Relaxed crystal structures

HfRhGe (Pnma), relaxed in r2SCAN:
{"group": "Pnma", "cell": {"a": 6.544, "b": 3.966, "c": 7.556}, "sites": [["Hf", "4c", 0.024, 0.25, 0.1914], ["Rh", "4c", 0.1467, 0.25, 0.5671], ["Ge", "4c", 0.2637, 0.25, 0.8844]]}

Hf6NiSb2 (P-62m), relaxed in PBEsol:
{"group": "P-62m", "cell": {"a": 7.631, "c": 3.573}, "sites": [["Hf", "3f", 0.3981, 0, 0], ["Hf", "3g", 0.7591, 0, 0.5], ["Ni", "1a", 0, 0, 0], ["Sb", "2d", "1/3", "2/3", 0.5]]}

HfRuGe (P-62m), relaxed in r2SCAN:
{"group": "P-62m", "cell": {"a": 6.712, "c": 3.735}, "sites": [["Hf", "3f", 0.4143, 0, 0], ["Ru", "3g", 0.7539, 0, 0.5], ["Ge", "1a", 0, 0, 0], ["Ge", "2d", "1/3", "2/3", 0.5]]}

Hf5NiSn3 (P63/mcm), relaxed in PBEsol:
{"group": "P6_3/mcm", "cell": {"a": 8.485, "c": 5.726}, "sites": [["Hf", "4d", "1/3", "2/3", 0], ["Hf", "6g", 0.2535, 0, 0.25], ["Ni", "2b", 0, 0, 0], ["Sn", "6g", 0.6075, 0, 0.25]]}

HfCoAs (Pnma), relaxed in r2SCAN:
{"group": "Pnma", "cell": {"a": 6.431, "b": 3.797, "c": 7.195}, "sites": [["Hf", "4c", 0.0193, 0.25, 0.1875], ["Co", "4c", 0.1377, 0.25, 0.5637], ["As", "4c", 0.2683, 0.25, 0.8849]]}

Hf3Nb2Ga3 (P63/mcm), relaxed in r2SCAN:
{"group": "P6_3/mcm", "cell": {"a": 7.9, "c": 5.437}, "sites": [["Hf", "6g", 0.2472, 0, 0.25], ["Nb", "4d", "1/3", "2/3", 0], ["Ga", "6g", 0.6039, 0, 0.25]]}

Hf3Nb2As3 (P63/mcm), relaxed in r2SCAN:
{"group": "P6_3/mcm", "cell": {"a": 7.837, "c": 5.389}, "sites": [["Hf", "6g", 0.2595, 0, 0.25], ["Nb", "4d", "1/3", "2/3", 0], ["As", "6g", 0.614, 0, 0.25]]}

HfPtAl (P-62m), relaxed in r2SCAN:
{"group": "P-62m", "cell": {"a": 6.726, "c": 3.996}, "sites": [["Hf", "3f", 0.416, 0, 0], ["Pt", "1a", 0, 0, 0], ["Pt", "2d", "1/3", "2/3", 0.5], ["Al", "3g", 0.7523, 0, 0.5]]}

HfCuGe (I4/mmm), relaxed in r2SCAN:
{"group": "I4/mmm", "cell": {"a": 3.766, "c": 13.452}, "sites": [["Hf", "4e", 0, 0, 0.1692], ["Cu", "4c", 0, 0.5, 0], ["Ge", "4e", 0, 0, 0.3728]]}
